Relaxed surfaces of Cu3Sb4Pd12 (I-43d)

Miller indices refer to the conventional cell with roughly a = 10.6 Å. A slab's termination, or an adsorbate's site, needn't be the most stable one. Unless it was free, the lattice is the bulk crystal's, which may come from another functional.

A (111) slab (18 Cu, 72 Pd and 24 Sb atoms), relaxed in RPBE with the first 45 atoms held:
114
Lattice="15.3052 0 0 7.6526 13.2547 0 0 0 23.3469" pbc="T T F"
Cu 8.609 1.657 9.954
Sb 7.653 4.418 9.959
Cu 4.783 4.971 9.954
Cu 9.566 6.627 9.954
Pd 12.482 6.52 10.264
Pd 18.723 7.55 10.264
Pd 14.711 12.439 10.264
Pd 17.498 4.997 10.643
Pd 10.884 8.857 10.643
Pd 17.534 12.655 10.643
Pd 15.714 7.228 10.72
Pd 13.708 9.287 10.72
Pd 16.494 9.995 10.72
Sb 14.672 4.784 10.993
Sb 19.132 10.314 10.993
Sb 12.113 11.411 10.993
Pd 16.309 2.466 11.311
Pd 9.287 11.153 11.311
Pd 20.32 12.891 11.311
Sb 0 0 11.521
Cu 2.87 0.552 11.516
Cu 13.392 2.209 11.516
Cu 6.696 10.493 11.516
Pd 10.475 2.102 11.826
Pd 4.235 3.132 11.826
Pd 8.247 8.021 11.826
Pd 5.46 0.579 12.205
Pd 12.074 4.439 12.205
Pd 5.424 8.236 12.205
Pd 7.244 2.81 12.282
Pd 9.25 4.868 12.282
Pd 6.464 5.577 12.282
Sb 8.286 0.366 12.555
Sb 3.826 5.896 12.555
Sb 10.845 6.993 12.555
Pd 13.671 6.734 12.873
Pd 17.943 8.472 12.873
Pd 14.302 11.303 12.873
Cu 16.262 6.075 13.078
Sb 15.305 8.836 13.083
Cu 12.436 9.389 13.078
Cu 17.218 11.046 13.078
Pd 14.711 3.603 13.388
Pd 20.135 10.938 13.388
Pd 11.07 11.968 13.388
Pd 5.022 2.396 7.383
Pd 10.72 3.151 7.383
Pd 7.217 7.708 7.383
Pd 7.907 2.809 7.666
Pd 6.131 5.002 7.666
Pd 8.919 5.444 7.666
Sb 6.906 0.31 7.752
Sb 11.584 5.825 7.752
Sb 4.468 7.119 7.752
Pd 9.687 0.547 7.865
Pd 3.283 4.592 7.865
Pd 9.988 8.116 7.865
Pd 16.945 6.762 8.205
Pd 12.688 8.454 8.205
Pd 16.282 11.294 8.205
Cu 14.362 6.188 8.39
Sb 15.305 8.836 8.404
Cu 18.071 9.344 8.39
Cu 13.483 10.978 8.39
Pd 15.888 3.925 8.682
Pd 10.76 10.788 8.682
Pd 19.268 11.797 8.682
Pd 13.071 3.88 9.064
Pd 20.715 9.38 9.064
Pd 12.13 13.25 9.064
Pd 1.667 0.054 9.278
Pd 14.425 1.417 9.278
Pd 6.866 11.784 9.278
Sb 11.679 1.438 9.363
Sb 3.058 2.421 9.363
Sb 8.22 9.396 9.363
Pd 6.034 2.237 9.872
Pd 10.351 4.107 9.872
Pd 6.572 6.911 9.872
Pd 10.893 0.043 13.738
Pd 13.774 0.69 13.705
Pd 1.363 0.981 13.705
Pd 2.243 3.799 13.738
Pd 9.821 9.412 13.738
Pd 7.82 11.584 13.705
Sb 3.994 1.471 14.345
Sb 12.034 2.723 14.345
Sb 6.93 9.06 14.345
Pd 9.334 2.423 14.385
Pd 5.084 3.96 14.385
Pd 8.54 6.872 14.385
Cu 6.769 1.57 14.611
Cu 10.561 5.077 14.611
Cu 5.628 6.607 14.611
Sb 7.653 4.418 14.673
Pd 18.05 6.493 14.956
Pd 11.903 7.631 14.956
Pd 15.962 12.386 14.956
Pd 13.136 5.101 15.158
Pd 19.625 8.826 15.158
Pd 13.155 12.583 15.158
Pd 15.067 7.214 15.294
Pd 16.829 9.441 15.294
Pd 14.02 9.854 15.294
Sb 15.876 4.722 15.711
Sb 11.456 10.399 15.711
Sb 18.583 11.388 15.711
Cu 12.489 0.278 15.896
Cu 1.649 2.3 15.896
Cu 8.821 10.677 15.896
Pd 14.26 2.439 15.96
Pd 21.368 11.13 15.96
Pd 10.288 12.94 15.96
Sb 0 0 16.088

A (111) slab with H added as an adsorbate (18 Cu, 1 H, 72 Pd and 24 Sb atoms), relaxed in RPBE with the first 57 atoms held:
115
Lattice="15.3052 0 0 7.6526 13.2547 0 0 0 23.3469" pbc="T T F"
Pd 5.022 2.396 6.133
Pd 10.72 3.151 6.133
Pd 7.217 7.708 6.133
Pd 7.907 2.809 6.416
Pd 6.131 5.002 6.416
Pd 8.919 5.444 6.416
Sb 6.906 0.31 6.502
Sb 11.584 5.825 6.502
Sb 4.468 7.119 6.502
Pd 9.687 0.547 6.615
Pd 3.283 4.592 6.615
Pd 9.988 8.116 6.615
Pd 16.945 6.762 6.955
Pd 12.688 8.454 6.955
Pd 16.282 11.294 6.955
Cu 14.362 6.188 7.14
Cu 18.071 9.344 7.14
Cu 13.483 10.978 7.14
Sb 15.305 8.836 7.154
Pd 15.888 3.925 7.432
Pd 10.76 10.788 7.432
Pd 19.268 11.797 7.432
Pd 13.071 3.88 7.814
Pd 20.715 9.38 7.814
Pd 12.13 13.25 7.814
Pd 1.667 0.054 8.028
Pd 14.425 1.417 8.028
Pd 6.866 11.784 8.028
Sb 11.679 1.438 8.113
Sb 3.058 2.421 8.113
Sb 8.22 9.396 8.113
Pd 6.034 2.237 8.622
Pd 10.351 4.107 8.622
Pd 6.572 6.911 8.622
Cu 8.609 1.657 8.704
Sb 7.653 4.418 8.709
Cu 4.783 4.971 8.704
Cu 9.566 6.627 8.704
Pd 12.482 6.52 9.014
Pd 18.723 7.55 9.014
Pd 14.711 12.439 9.014
Pd 17.498 4.997 9.393
Pd 10.884 8.857 9.393
Pd 17.534 12.655 9.393
Pd 15.714 7.228 9.47
Pd 13.708 9.287 9.47
Pd 16.494 9.995 9.47
Sb 14.672 4.784 9.743
Sb 19.132 10.314 9.743
Sb 12.113 11.411 9.743
Pd 16.309 2.466 10.061
Pd 9.287 11.153 10.061
Pd 20.32 12.891 10.061
Sb 0 0 10.271
Cu 2.87 0.552 10.266
Cu 13.392 2.209 10.266
Cu 6.696 10.493 10.266
Pd 10.653 2.036 10.491
Pd 4.082 3.012 10.493
Pd 8.227 8.212 10.496
Pd 5.45 0.543 11.028
Pd 12.114 4.445 11.03
Pd 5.415 8.301 10.986
Pd 7.195 2.85 11.06
Pd 9.26 4.861 11.054
Pd 6.489 5.675 11.132
Sb 3.821 5.827 11.343
Sb 8.355 0.425 11.355
Sb 10.786 7.053 11.376
Pd 13.593 6.863 11.568
Pd 17.914 8.353 11.594
Pd 14.468 11.317 11.569
Sb 15.327 8.837 11.743
Cu 16.185 5.956 11.837
Cu 12.352 9.568 11.814
Cu 17.399 11.063 11.807
Pd 14.781 3.535 12.133
Pd 10.956 11.962 12.138
Pd 20.156 11.009 12.152
Pd 10.919 0.111 12.545
Pd 13.779 0.694 12.47
Pd 1.358 0.999 12.466
Pd 2.277 3.787 12.529
Pd 7.831 11.606 12.465
Pd 9.771 9.414 12.556
Pd 9.377 2.529 13.009
Pd 5.131 3.878 13.007
Pd 8.444 6.898 13.028
Sb 3.982 1.473 13.118
Sb 12.05 2.734 13.14
Sb 6.908 9.097 13.117
Cu 6.819 1.584 13.38
Cu 10.54 5.135 13.378
Sb 7.649 4.441 13.537
Cu 5.562 6.569 13.496
Pd 11.964 7.73 13.71
Pd 16.006 12.349 13.7
Pd 13.153 5.147 13.8
Pd 17.993 6.47 13.773
Pd 13.173 12.576 13.787
Pd 19.597 8.856 13.924
Pd 15.05 7.255 13.982
Pd 16.799 9.493 13.972
Pd 14.022 9.882 13.973
Sb 15.853 4.755 14.471
H 4.257 7.165 14.534
Sb 11.466 10.446 14.477
Sb 18.602 11.405 14.477
Cu 12.52 0.291 14.695
Cu 1.62 2.317 14.671
Pd 14.247 2.475 14.736
Cu 8.829 10.743 14.686
Pd 21.392 11.146 14.735
Pd 10.312 12.985 14.743
Sb 15.314 0.031 14.873

A (111) slab with H added as an adsorbate (18 Cu, 1 H, 72 Pd and 24 Sb atoms), relaxed in RPBE with the first 57 atoms held:
115
Lattice="15.3052 0 0 7.6526 13.2547 0 0 0 23.3469" pbc="T T F"
Pd 5.022 2.396 6.133
Pd 10.72 3.151 6.133
Pd 7.217 7.708 6.133
Pd 7.907 2.809 6.416
Pd 6.131 5.002 6.416
Pd 8.919 5.444 6.416
Sb 6.906 0.31 6.502
Sb 11.584 5.825 6.502
Sb 4.468 7.119 6.502
Pd 9.687 0.547 6.615
Pd 3.283 4.592 6.615
Pd 9.988 8.116 6.615
Pd 16.945 6.762 6.955
Pd 12.688 8.454 6.955
Pd 16.282 11.294 6.955
Cu 14.362 6.188 7.14
Cu 18.071 9.344 7.14
Cu 13.483 10.978 7.14
Sb 15.305 8.836 7.154
Pd 15.888 3.925 7.432
Pd 10.76 10.788 7.432
Pd 19.268 11.797 7.432
Pd 13.071 3.88 7.814
Pd 20.715 9.38 7.814
Pd 12.13 13.25 7.814
Pd 1.667 0.054 8.028
Pd 14.425 1.417 8.028
Pd 6.866 11.784 8.028
Sb 11.679 1.438 8.113
Sb 3.058 2.421 8.113
Sb 8.22 9.396 8.113
Pd 6.034 2.237 8.622
Pd 10.351 4.107 8.622
Pd 6.572 6.911 8.622
Cu 8.609 1.657 8.704
Sb 7.653 4.418 8.709
Cu 4.783 4.971 8.704
Cu 9.566 6.627 8.704
Pd 12.482 6.52 9.014
Pd 18.723 7.55 9.014
Pd 14.711 12.439 9.014
Pd 17.498 4.997 9.393
Pd 10.884 8.857 9.393
Pd 17.534 12.655 9.393
Pd 15.714 7.228 9.47
Pd 13.708 9.287 9.47
Pd 16.494 9.995 9.47
Sb 14.672 4.784 9.743
Sb 19.132 10.314 9.743
Sb 12.113 11.411 9.743
Pd 16.309 2.466 10.061
Pd 9.287 11.153 10.061
Pd 20.32 12.891 10.061
Sb 0 0 10.271
Cu 2.87 0.552 10.266
Cu 13.392 2.209 10.266
Cu 6.696 10.493 10.266
Pd 10.651 2.024 10.496
Pd 4.088 3.015 10.493
Pd 8.225 8.222 10.503
Pd 5.442 0.545 11.025
Pd 12.109 4.436 11.024
Pd 6.463 5.586 11.049
Pd 5.403 8.268 11.036
Pd 7.229 2.802 11.054
Pd 9.258 4.852 11.054
Sb 8.373 0.388 11.387
Sb 3.803 5.821 11.382
Sb 10.786 7.044 11.371
Pd 13.58 6.849 11.573
Pd 17.879 8.342 11.56
Pd 14.457 11.319 11.562
Cu 16.152 5.925 11.82
Sb 15.302 8.834 11.752
Cu 12.365 9.562 11.819
Cu 17.418 11.035 11.817
Pd 14.765 3.527 12.136
Pd 20.182 11.04 12.136
Pd 10.961 11.948 12.137
Pd 13.787 0.658 12.469
Pd 1.355 0.978 12.469
Pd 2.273 3.764 12.535
Pd 7.845 11.571 12.466
Pd 10.912 0.093 12.568
Pd 9.811 9.374 12.578
Pd 9.394 2.517 13.02
Pd 5.127 3.877 13.02
Pd 8.442 6.861 13.015
Sb 3.98 1.463 13.129
Sb 12.066 2.699 13.128
Sb 6.945 9.071 13.132
Cu 6.822 1.573 13.378
Cu 10.549 5.109 13.365
Cu 5.61 6.566 13.372
Sb 7.647 4.412 13.517
Pd 17.904 6.526 13.72
Pd 16.014 12.256 13.719
Pd 13.151 5.11 13.848
Pd 11.984 7.756 13.762
Pd 19.603 8.814 13.79
Pd 13.179 12.571 13.789
Pd 16.838 9.391 13.977
Pd 14.059 9.904 13.984
Pd 15.025 7.226 14.05
Sb 15.877 4.707 14.474
Sb 11.487 10.448 14.494
Sb 18.608 11.347 14.478
H 13.266 6.786 14.576
Cu 12.536 0.243 14.693
Cu 1.643 2.275 14.686
Pd 14.27 2.434 14.727
Cu 8.839 10.717 14.692
Pd 21.383 11.097 14.736
Pd 10.316 12.957 14.744
Sb 7.663 13.243 14.882

A (111) slab with H added as an adsorbate (18 Cu, 1 H, 72 Pd and 24 Sb atoms), relaxed in RPBE with the first 57 atoms held:
115
Lattice="15.3052 0 0 7.6526 13.2547 0 0 0 23.3469" pbc="T T F"
Sb 0 0 6.009
Pd 14.26 2.439 6.137
Pd 21.368 11.13 6.137
Pd 10.288 12.94 6.137
Cu 12.489 0.278 6.201
Cu 1.649 2.3 6.201
Cu 8.821 10.677 6.201
Sb 15.876 4.722 6.386
Sb 11.456 10.399 6.386
Sb 18.583 11.388 6.386
Pd 15.067 7.214 6.803
Pd 16.829 9.441 6.803
Pd 14.02 9.854 6.803
Pd 13.136 5.101 6.939
Pd 19.625 8.826 6.939
Pd 13.155 12.583 6.939
Pd 18.05 6.493 7.141
Pd 11.903 7.631 7.141
Pd 15.962 12.386 7.141
Sb 7.653 4.418 7.424
Cu 6.769 1.57 7.486
Cu 10.561 5.077 7.486
Cu 5.628 6.607 7.486
Pd 9.334 2.423 7.712
Pd 5.084 3.96 7.712
Pd 8.54 6.872 7.712
Sb 3.994 1.471 7.752
Sb 12.034 2.723 7.752
Sb 6.93 9.06 7.752
Pd 10.893 0.043 8.359
Pd 13.774 0.69 8.391
Pd 1.363 0.981 8.391
Pd 2.243 3.799 8.359
Pd 9.821 9.412 8.359
Pd 7.82 11.584 8.391
Pd 14.711 3.603 8.709
Pd 20.135 10.938 8.709
Pd 11.07 11.968 8.709
Cu 16.262 6.075 9.019
Sb 15.305 8.836 9.014
Cu 12.436 9.389 9.019
Cu 17.218 11.046 9.019
Pd 13.671 6.734 9.224
Pd 17.943 8.472 9.224
Pd 14.302 11.303 9.224
Sb 8.286 0.366 9.542
Sb 3.826 5.896 9.542
Sb 10.845 6.993 9.542
Pd 7.244 2.81 9.815
Pd 9.25 4.868 9.815
Pd 6.464 5.577 9.815
Pd 5.46 0.579 9.892
Pd 12.074 4.439 9.892
Pd 5.424 8.236 9.892
Pd 10.475 2.102 10.271
Pd 4.235 3.132 10.271
Pd 8.247 8.021 10.271
Cu 13.277 2.238 10.55
Sb 0.005 0.006 10.577
Cu 2.957 0.642 10.55
Cu 6.726 10.38 10.553
Pd 16.339 2.499 10.836
Pd 9.3 11.126 10.837
Pd 20.292 12.889 10.831
Sb 14.679 4.833 11.088
Sb 19.106 10.283 11.106
Sb 12.155 11.407 11.103
Pd 15.836 7.269 11.347
Pd 13.671 9.174 11.346
Pd 17.539 4.995 11.411
Pd 10.848 8.828 11.411
Pd 16.407 10.086 11.351
Pd 17.53 12.69 11.393
Pd 12.299 6.459 11.885
Pd 18.844 7.462 11.871
Pd 14.743 12.604 11.881
Cu 8.599 1.742 12.051
Sb 7.639 4.435 12.136
Cu 4.855 4.928 12.064
Cu 9.462 6.575 12.075
Pd 6.017 2.247 12.237
Pd 6.552 6.941 12.229
Pd 10.327 4.09 12.259
Sb 11.691 1.441 12.743
Pd 1.694 0.05 12.766
Pd 14.429 1.428 12.764
Sb 3.077 2.408 12.755
Sb 8.207 9.406 12.752
Pd 6.857 11.775 12.767
Pd 13.078 3.879 12.983
Pd 12.143 13.239 13.05
Pd 20.703 9.399 13.076
Pd 15.904 3.958 13.387
Pd 10.794 10.757 13.385
Pd 19.226 11.797 13.389
Cu 14.375 6.215 13.604
Cu 18.045 9.334 13.641
Cu 13.519 10.963 13.631
Sb 15.319 8.837 13.664
Pd 16.967 6.771 13.892
Pd 12.707 8.438 13.883
Pd 16.271 11.302 13.895
Pd 9.648 0.559 14.15
Pd 3.318 4.612 14.168
Pd 10.024 8.073 14.176
Sb 6.893 0.33 14.413
Pd 7.937 2.827 14.39
Pd 6.14 5 14.404
Sb 11.658 5.766 14.425
Sb 4.476 7.136 14.401
Pd 8.979 5.444 14.491
Pd 5.037 2.401 14.741
Pd 10.762 3.127 14.742
Pd 7.199 7.733 14.748
H 8.827 7.146 15.215

A (111) slab with S added as an adsorbate (18 Cu, 72 Pd, 1 S and 24 Sb atoms), relaxed in RPBE with the first 57 atoms held:
115
Lattice="15.3052 0 0 7.6526 13.2547 0 0 0 23.3469" pbc="T T F"
Sb 0 0 6.009
Pd 14.26 2.439 6.137
Pd 21.368 11.13 6.137
Pd 10.288 12.94 6.137
Cu 12.489 0.278 6.201
Cu 1.649 2.3 6.201
Cu 8.821 10.677 6.201
Sb 15.876 4.722 6.386
Sb 11.456 10.399 6.386
Sb 18.583 11.388 6.386
Pd 15.067 7.214 6.803
Pd 16.829 9.441 6.803
Pd 14.02 9.854 6.803
Pd 13.136 5.101 6.939
Pd 19.625 8.826 6.939
Pd 13.155 12.583 6.939
Pd 18.05 6.493 7.141
Pd 11.903 7.631 7.141
Pd 15.962 12.386 7.141
Sb 7.653 4.418 7.424
Cu 6.769 1.57 7.486
Cu 10.561 5.077 7.486
Cu 5.628 6.607 7.486
Pd 9.334 2.423 7.712
Pd 5.084 3.96 7.712
Pd 8.54 6.872 7.712
Sb 3.994 1.471 7.752
Sb 12.034 2.723 7.752
Sb 6.93 9.06 7.752
Pd 10.893 0.043 8.359
Pd 13.774 0.69 8.391
Pd 1.363 0.981 8.391
Pd 2.243 3.799 8.359
Pd 9.821 9.412 8.359
Pd 7.82 11.584 8.391
Pd 14.711 3.603 8.709
Pd 20.135 10.938 8.709
Pd 11.07 11.968 8.709
Cu 16.262 6.075 9.019
Sb 15.305 8.836 9.014
Cu 12.436 9.389 9.019
Cu 17.218 11.046 9.019
Pd 13.671 6.734 9.224
Pd 17.943 8.472 9.224
Pd 14.302 11.303 9.224
Sb 8.286 0.366 9.542
Sb 3.826 5.896 9.542
Sb 10.845 6.993 9.542
Pd 7.244 2.81 9.815
Pd 9.25 4.868 9.815
Pd 6.464 5.577 9.815
Pd 5.46 0.579 9.892
Pd 12.074 4.439 9.892
Pd 5.424 8.236 9.892
Pd 10.475 2.102 10.271
Pd 4.235 3.132 10.271
Pd 8.247 8.021 10.271
Cu 2.953 0.649 10.542
Cu 13.269 2.236 10.546
Cu 6.741 10.359 10.54
Sb 7.649 13.201 10.571
Pd 16.27 2.438 10.817
Pd 9.322 11.079 10.831
Pd 20.278 12.883 10.822
Sb 14.68 4.797 11.104
Sb 19.111 10.305 11.091
Sb 12.146 11.399 11.102
Pd 13.689 9.175 11.333
Pd 16.409 10.079 11.333
Pd 17.482 4.949 11.404
Pd 15.84 7.241 11.414
Pd 10.898 8.782 11.434
Pd 17.513 12.696 11.427
Pd 12.529 6.461 11.916
Pd 18.833 7.445 11.861
Pd 14.727 12.612 11.879
Cu 8.62 1.763 12.085
Sb 7.681 4.4 12.138
Cu 4.781 4.917 12.126
Cu 9.516 6.575 12.059
Pd 6.03 2.231 12.239
Pd 10.435 4.124 12.226
Pd 6.578 6.887 12.227
Pd 1.674 0.068 12.744
Pd 14.33 1.291 12.742
Sb 11.637 1.478 12.733
Sb 3.118 2.427 12.734
Sb 8.239 9.351 12.754
Pd 6.891 11.71 12.768
Pd 5.415 9.36 13.008
Pd 12.116 13.234 13.04
Pd 13.148 3.831 13.072
Pd 15.962 3.507 13.436
Pd 10.781 10.743 13.39
Pd 19.27 11.82 13.391
Sb 15.292 8.9 13.638
Cu 18.081 9.428 13.569
Cu 13.494 10.984 13.647
Cu 14.479 6.094 13.863
Pd 12.711 8.447 13.887
Pd 16.267 11.335 13.882
Pd 17.072 7.012 14.08
Pd 9.648 0.572 14.188
Pd 10.031 8.041 14.182
Pd 3.156 4.636 14.295
Sb 6.853 0.318 14.424
Pd 7.893 2.793 14.448
Pd 6.088 4.966 14.398
Pd 8.906 5.415 14.394
Sb 11.606 5.778 14.372
Sb 4.532 7.122 14.378
Pd 4.987 2.407 14.723
Pd 10.704 3.153 14.736
Pd 7.242 7.69 14.725
S 16.115 5.093 15.125

A (111) slab with S added as an adsorbate (18 Cu, 72 Pd, 1 S and 24 Sb atoms), relaxed in RPBE with the first 57 atoms held:
115
Lattice="15.3052 0 0 7.6526 13.2547 0 0 0 23.3469" pbc="T T F"
Pd 5.022 2.396 6.133
Pd 10.72 3.151 6.133
Pd 7.217 7.708 6.133
Pd 7.907 2.809 6.416
Pd 6.131 5.002 6.416
Pd 8.919 5.444 6.416
Sb 6.906 0.31 6.502
Sb 11.584 5.825 6.502
Sb 4.468 7.119 6.502
Pd 9.687 0.547 6.615
Pd 3.283 4.592 6.615
Pd 9.988 8.116 6.615
Pd 16.945 6.762 6.955
Pd 12.688 8.454 6.955
Pd 16.282 11.294 6.955
Cu 14.362 6.188 7.14
Cu 18.071 9.344 7.14
Cu 13.483 10.978 7.14
Sb 15.305 8.836 7.154
Pd 15.888 3.925 7.432
Pd 10.76 10.788 7.432
Pd 19.268 11.797 7.432
Pd 13.071 3.88 7.814
Pd 20.715 9.38 7.814
Pd 12.13 13.25 7.814
Pd 1.667 0.054 8.028
Pd 14.425 1.417 8.028
Pd 6.866 11.784 8.028
Sb 11.679 1.438 8.113
Sb 3.058 2.421 8.113
Sb 8.22 9.396 8.113
Pd 6.034 2.237 8.622
Pd 10.351 4.107 8.622
Pd 6.572 6.911 8.622
Cu 8.609 1.657 8.704
Sb 7.653 4.418 8.709
Cu 4.783 4.971 8.704
Cu 9.566 6.627 8.704
Pd 12.482 6.52 9.014
Pd 18.723 7.55 9.014
Pd 14.711 12.439 9.014
Pd 17.498 4.997 9.393
Pd 10.884 8.857 9.393
Pd 17.534 12.655 9.393
Pd 15.714 7.228 9.47
Pd 13.708 9.287 9.47
Pd 16.494 9.995 9.47
Sb 14.672 4.784 9.743
Sb 19.132 10.314 9.743
Sb 12.113 11.411 9.743
Pd 16.309 2.466 10.061
Pd 9.287 11.153 10.061
Pd 20.32 12.891 10.061
Sb 0 0 10.271
Cu 2.87 0.552 10.266
Cu 13.392 2.209 10.266
Cu 6.696 10.493 10.266
Pd 10.648 2.026 10.495
Pd 4.104 3.009 10.488
Pd 8.214 8.208 10.497
Pd 5.443 0.535 11.031
Pd 12.127 4.42 11.003
Pd 5.397 8.298 11.043
Pd 7.116 2.864 11.095
Pd 9.305 4.718 11.118
Pd 6.613 5.698 11.104
Sb 8.315 0.462 11.291
Sb 3.934 5.821 11.26
Sb 10.762 6.966 11.273
Pd 13.579 6.854 11.613
Pd 17.865 8.288 11.643
Sb 15.308 8.835 11.719
Pd 14.435 11.284 11.667
Cu 16.292 5.902 11.762
Cu 12.298 9.483 11.788
Cu 17.387 11.12 11.764
Pd 20.16 11.027 12.138
Pd 10.984 11.97 12.124
Pd 14.725 3.614 12.157
Pd 10.978 0.126 12.541
Pd 13.792 0.722 12.462
Pd 1.37 0.946 12.468
Pd 2.271 3.668 12.487
Pd 9.725 9.44 12.499
Pd 7.783 11.591 12.463
Pd 9.376 2.451 13.044
Pd 5.107 3.943 13.026
Pd 8.558 6.872 13.047
Sb 4.028 1.444 13.16
Sb 12.083 2.795 13.17
Sb 6.914 9.044 13.17
Cu 6.789 1.576 13.409
Cu 10.598 5.062 13.441
Cu 5.69 6.597 13.428
Sb 7.669 4.419 13.534
Pd 18.239 6.271 13.654
Pd 16.056 12.565 13.654
Pd 11.576 7.626 13.769
Pd 19.55 8.816 13.824
Pd 13.197 12.502 13.834
Pd 16.722 9.688 13.902
Pd 13.245 5.288 14.005
Pd 15.476 7.167 13.979
Pd 13.834 9.48 14.018
Sb 11.4 10.484 14.423
Sb 16.01 4.625 14.482
Sb 18.623 11.413 14.469
Cu 12.553 0.275 14.689
Cu 1.667 2.216 14.708
Pd 14.272 2.477 14.731
Cu 8.787 10.716 14.685
Pd 21.362 11.085 14.749
Pd 10.299 12.967 14.759
Sb 22.941 13.251 14.867
S 13.45 7.355 15.175

A (111) slab with S added as an adsorbate (18 Cu, 72 Pd, 1 S and 24 Sb atoms), relaxed in RPBE with the first 57 atoms held:
115
Lattice="15.3052 0 0 7.6526 13.2547 0 0 0 23.3469" pbc="T T F"
Pd 5.022 2.396 6.133
Pd 10.72 3.151 6.133
Pd 7.217 7.708 6.133
Pd 7.907 2.809 6.416
Pd 6.131 5.002 6.416
Pd 8.919 5.444 6.416
Sb 6.906 0.31 6.502
Sb 11.584 5.825 6.502
Sb 4.468 7.119 6.502
Pd 9.687 0.547 6.615
Pd 3.283 4.592 6.615
Pd 9.988 8.116 6.615
Pd 16.945 6.762 6.955
Pd 12.688 8.454 6.955
Pd 16.282 11.294 6.955
Cu 14.362 6.188 7.14
Cu 18.071 9.344 7.14
Cu 13.483 10.978 7.14
Sb 15.305 8.836 7.154
Pd 15.888 3.925 7.432
Pd 10.76 10.788 7.432
Pd 19.268 11.797 7.432
Pd 13.071 3.88 7.814
Pd 20.715 9.38 7.814
Pd 12.13 13.25 7.814
Pd 1.667 0.054 8.028
Pd 14.425 1.417 8.028
Pd 6.866 11.784 8.028
Sb 11.679 1.438 8.113
Sb 3.058 2.421 8.113
Sb 8.22 9.396 8.113
Pd 6.034 2.237 8.622
Pd 10.351 4.107 8.622
Pd 6.572 6.911 8.622
Cu 8.609 1.657 8.704
Sb 7.653 4.418 8.709
Cu 4.783 4.971 8.704
Cu 9.566 6.627 8.704
Pd 12.482 6.52 9.014
Pd 18.723 7.55 9.014
Pd 14.711 12.439 9.014
Pd 17.498 4.997 9.393
Pd 10.884 8.857 9.393
Pd 17.534 12.655 9.393
Pd 15.714 7.228 9.47
Pd 13.708 9.287 9.47
Pd 16.494 9.995 9.47
Sb 14.672 4.784 9.743
Sb 19.132 10.314 9.743
Sb 12.113 11.411 9.743
Pd 16.309 2.466 10.061
Pd 9.287 11.153 10.061
Pd 20.32 12.891 10.061
Sb 0 0 10.271
Cu 2.87 0.552 10.266
Cu 13.392 2.209 10.266
Cu 6.696 10.493 10.266
Pd 10.653 2.037 10.492
Pd 4.072 3.02 10.504
Pd 8.229 8.2 10.491
Pd 5.45 0.554 11.029
Pd 12.121 4.449 11.028
Pd 9.258 4.863 11.04
Pd 5.405 8.309 10.974
Pd 7.188 2.866 11.06
Pd 6.495 5.723 11.186
Sb 8.343 0.42 11.342
Sb 3.816 5.826 11.383
Sb 10.797 7.047 11.373
Pd 13.579 6.891 11.544
Pd 17.929 8.305 11.622
Pd 14.459 11.314 11.562
Sb 15.344 8.843 11.748
Cu 16.154 5.957 11.833
Cu 12.366 9.574 11.817
Cu 17.396 11.022 11.817
Pd 14.791 3.52 12.143
Pd 10.964 11.979 12.132
Pd 20.152 10.988 12.155
Pd 10.912 0.08 12.519
Pd 13.776 0.704 12.463
Pd 1.36 1.02 12.463
Pd 9.79 9.44 12.519
Pd 7.841 11.639 12.47
Pd 2.271 3.816 12.564
Pd 9.365 2.481 13.008
Pd 5.157 3.868 13.008
Pd 8.524 6.917 13.041
Sb 6.952 9.11 13.045
Sb 3.97 1.49 13.115
Sb 12.028 2.709 13.122
Cu 6.818 1.573 13.371
Cu 10.525 5.09 13.376
Sb 7.7 4.446 13.523
Cu 5.787 6.472 13.694
Pd 11.95 7.747 13.711
Pd 15.995 12.328 13.689
Pd 13.116 5.138 13.762
Pd 13.163 12.588 13.782
Pd 17.765 6.521 13.885
Pd 14.943 7.257 13.971
Pd 19.654 8.865 13.969
Pd 16.784 9.46 13.999
Pd 14.023 9.907 13.982
Sb 15.766 4.744 14.504
Sb 11.466 10.453 14.479
Sb 18.582 11.388 14.464
Cu 12.511 0.25 14.674
Cu 1.565 2.319 14.675
Pd 14.192 2.454 14.749
Cu 8.837 10.729 14.674
Pd 21.412 11.114 14.728
Pd 10.296 12.988 14.731
Sb 15.298 0.022 14.877
S 4.296 6.932 15.26
